Relaxed surfaces of Ta2OsAl3 (P63/mmc)

Miller indices refer to the conventional cell with roughly a = 5.1 Å, c = 8.0 Å. A slab's termination, or an adsorbate's site, needn't be the most stable one. Unless it was free, the lattice is the bulk crystal's, which may come from another functional.

A (10-10) slab (18 Al, 6 Os and 12 Ta atoms), relaxed in PBEsol:
36
Lattice="5.0792 0 0 0 8.1519 0 0 0 26.6665" pbc="T T F"
Al 2.54 6.114 7.292
Ta 0 4.615 7.812
Ta 0 7.613 7.812
Al 1.225 2.038 8.019
Al 3.854 2.038 8.019
Os 2.54 0.014 8.816
Os 2.54 4.062 8.816
Al 1.285 6.114 9.724
Al 3.795 6.114 9.724
Al 2.54 2.038 10.339
Ta 0 0.521 10.432
Ta 0 3.555 10.432
Ta 2.54 4.634 11.851
Al 0 6.114 11.872
Ta 2.54 7.594 11.851
Al 1.293 2.038 12.568
Al 3.786 2.038 12.568
Os 0 0 13.333
Os 0 4.076 13.333
Al 1.293 6.114 14.099
Al 3.786 6.114 14.099
Ta 2.54 0.558 14.815
Al 0 2.038 14.794
Ta 2.54 3.518 14.815
Ta 0 4.597 16.234
Ta 0 7.631 16.234
Al 2.54 6.114 16.327
Al 1.285 2.038 16.943
Al 3.795 2.038 16.943
Os 2.54 4.09 17.85
Os 2.54 8.138 17.85
Al 1.225 6.114 18.647
Al 3.854 6.114 18.647
Ta 0 0.539 18.854
Ta 0 3.537 18.854
Al 2.54 2.038 19.374

A (11-20) slab (30 Al, 10 Os and 20 Ta atoms), relaxed in PBEsol:
60
Lattice="8.1519 0 0 0 8.7974 0 0 0 27.6297" pbc="T T F"
Al 6.114 0.975 7.474
Al 2.038 7.822 7.474
Al 2.038 1.534 8.463
Al 6.114 7.263 8.463
Os 0 0 8.678
Os 4.076 0 8.678
Ta 4.625 2.714 9.015
Ta 7.603 2.714 9.015
Ta 0.549 6.083 9.015
Ta 3.527 6.083 9.015
Al 2.038 3.744 9.729
Al 6.114 5.053 9.729
Al 6.114 0.608 10.047
Al 2.038 8.19 10.047
Os 0 4.399 11.226
Os 4.076 4.399 11.226
Ta 0.525 1.47 11.285
Ta 3.551 1.47 11.285
Al 6.114 2.902 11.33
Al 2.038 5.896 11.33
Ta 4.601 7.327 11.285
Ta 7.627 7.327 11.285
Al 6.114 0.731 12.543
Al 2.038 3.638 12.513
Al 6.114 5.16 12.513
Al 2.038 8.066 12.543
Os 0 0 13.815
Os 4.076 0 13.815
Al 2.038 1.499 13.815
Ta 4.64 2.947 13.815
Ta 7.588 2.947 13.815
Ta 0.564 5.85 13.815
Ta 3.512 5.85 13.815
Al 6.114 7.298 13.815
Al 6.114 0.731 15.086
Al 2.038 3.638 15.116
Al 6.114 5.16 15.116
Al 2.038 8.066 15.086
Ta 0.525 1.47 16.345
Ta 3.551 1.47 16.345
Al 6.114 2.902 16.3
Al 2.038 5.896 16.3
Ta 4.601 7.327 16.345
Ta 7.627 7.327 16.345
Os 0 4.399 16.403
Os 4.076 4.399 16.403
Al 6.114 0.608 17.582
Al 2.038 8.19 17.582
Al 2.038 3.744 17.9
Al 6.114 5.053 17.9
Ta 4.625 2.714 18.615
Ta 7.603 2.714 18.615
Ta 0.549 6.083 18.615
Ta 3.527 6.083 18.615
Os 0 0 18.952
Os 4.076 0 18.952
Al 2.038 1.534 19.166
Al 6.114 7.263 19.166
Al 6.114 0.975 20.156
Al 2.038 7.822 20.156

A (21-30) slab (42 Al, 14 Os and 28 Ta atoms), relaxed in PBEsol with the first 36 atoms held:
84
Lattice="8.1519 0 0 0 13.4382 0 0 0 27.6808" pbc="T T F"
Al 6.114 1.932 11.638
Ta 4.652 8.639 11.624
Ta 7.576 8.639 11.624
Al 2.038 0.474 11.918
Al 2.038 7.217 11.897
Os 0 5.759 12.178
Os 4.076 5.759 12.178
Al 6.114 11.045 12.438
Al 6.114 4.301 12.458
Ta 0.576 2.88 12.732
Ta 3.5 2.88 12.732
Al 2.038 9.587 12.718
Ta 4.652 0 13.286
Ta 7.576 0 13.286
Al 6.114 6.731 13.3
Al 2.038 5.273 13.581
Al 2.038 12.016 13.56
Os 0 10.559 13.84
Os 4.076 10.559 13.84
Al 6.114 2.406 14.1
Al 6.114 9.101 14.121
Al 2.038 0.948 14.381
Ta 0.576 7.679 14.395
Ta 3.5 7.679 14.395
Ta 4.652 4.799 14.949
Ta 7.576 4.799 14.949
Al 6.114 11.53 14.963
Al 2.038 3.378 15.222
Al 2.038 10.073 15.243
Os 0 1.92 15.503
Os 4.076 1.92 15.503
Al 6.114 0.462 15.784
Al 6.114 7.205 15.763
Al 2.038 5.747 16.043
Ta 0.576 12.478 16.057
Ta 3.5 12.478 16.057
Al 6.114 10.384 7.45
Al 2.038 8.431 7.792
Al 2.038 11.086 8.263
Ta 4.607 12.393 8.65
Ta 7.621 12.393 8.65
Os 0 9.616 8.802
Os 4.076 9.616 8.802
Al 6.114 8.072 8.877
Al 6.114 1.503 8.959
Al 2.038 13.385 9.273
Ta 0.548 7.005 9.623
Ta 3.528 7.005 9.623
Al 6.114 10.48 10.016
Al 2.038 2.464 10.139
Ta 4.645 3.696 10.219
Ta 7.583 3.696 10.219
Al 2.038 9.272 10.246
Os 0.022 0.975 10.428
Os 4.053 0.975 10.428
Al 6.114 6.126 10.551
Al 2.038 4.873 10.789
Al 6.114 12.962 10.859
Ta 0.503 11.51 11.108
Ta 3.573 11.51 11.108
Ta 4.579 9.607 16.573
Ta 7.649 9.607 16.573
Al 2.038 8.155 16.821
Al 6.114 2.806 16.892
Al 2.038 1.553 17.13
Os 4.098 6.704 17.252
Os 8.129 6.704 17.252
Al 6.114 11.845 17.435
Ta 0.569 3.983 17.462
Ta 3.507 3.983 17.462
Al 6.114 5.215 17.542
Al 2.038 10.637 17.664
Ta 4.624 0.674 18.058
Ta 7.604 0.674 18.058
Al 6.114 7.733 18.408
Al 2.038 6.176 18.722
Al 2.038 13.045 18.803
Os 0 11.502 18.878
Os 4.076 11.502 18.878
Ta 0.531 8.724 19.031
Ta 3.545 8.724 19.031
Al 6.114 10.031 19.418
Al 6.114 12.687 19.889
Al 2.038 10.733 20.231

A (10-11) slab (36 Al, 12 Os and 24 Ta atoms), relaxed in PBEsol:
72
Lattice="9.6048 0 0 -2.686 9.7968 0 0 0 26.5133" pbc="T T F"
Al 1.205 4.214 7.599
Al 0.578 6.763 7.586
Al 1.583 1.772 7.701
Al -0.445 9.022 7.72
Os 6.455 9.696 7.931
Ta 3.76 3.604 8.608
Ta 2.351 8.632 8.604
Al 5.981 1.701 8.747
Al 4.553 6.439 8.79
Os 3.519 0.947 9.205
Ta 8.729 2.253 9.171
Ta 7.268 7.393 9.189
Al -0.52 5.138 9.387
Os 2.065 5.778 9.393
Al 1.168 0.314 9.797
Ta 6.408 4.366 9.781
Ta 5.03 9.288 9.906
Ta 1.61 3.125 10.423
Ta 0.29 7.918 10.419
Al 5.122 0.108 11.004
Al 4.55 2.544 10.984
Al 3.936 5.031 10.996
Al 3.146 7.43 10.976
Os 6.975 1.808 11.235
Os 5.607 6.928 11.207
Al -1.01 3.715 11.557
Al -1.647 6.092 11.571
Al -0.186 1.241 11.744
Al -2.187 8.637 11.764
Ta 2.612 0.709 12.208
Ta 1.287 5.62 12.215
Al 3.238 3.534 12.938
Ta 6.042 4.291 12.887
Al 1.868 8.384 12.945
Ta 4.708 9.184 12.95
Os 0.737 3.037 13.225
Os -0.533 7.552 13.288
Ta 5.101 1.405 13.563
Al 7.941 2.206 13.568
Ta 3.767 6.298 13.626
Al 6.571 7.055 13.576
Ta 0.278 0.083 14.305
Ta -1.083 4.969 14.298
Al 2.391 1.952 14.749
Al 0.39 9.348 14.769
Al 1.851 4.497 14.942
Al 1.214 6.874 14.956
Os 4.202 3.661 15.306
Os 2.833 8.781 15.278
Al 7.372 0.685 15.51
Al 6.662 3.159 15.537
Al 5.873 5.558 15.518
Al 5.259 8.045 15.529
Ta -0.086 2.671 16.094
Ta -1.406 7.464 16.09
Ta 4.779 1.301 16.607
Al 1.722 0.478 16.716
Ta 3.401 6.223 16.732
Os 7.744 4.811 17.12
Al 0.724 5.451 17.127
Ta 2.541 3.196 17.324
Ta 1.08 8.337 17.342
Os 6.29 9.642 17.308
Al 5.256 4.15 17.724
Al 3.828 8.888 17.767
Ta 7.458 1.957 17.91
Ta 6.049 6.985 17.906
Os 3.353 0.893 18.582
Al 0.649 1.568 18.794
Al -1.379 8.817 18.813
Al -0.374 3.826 18.928
Al -1.001 6.375 18.914
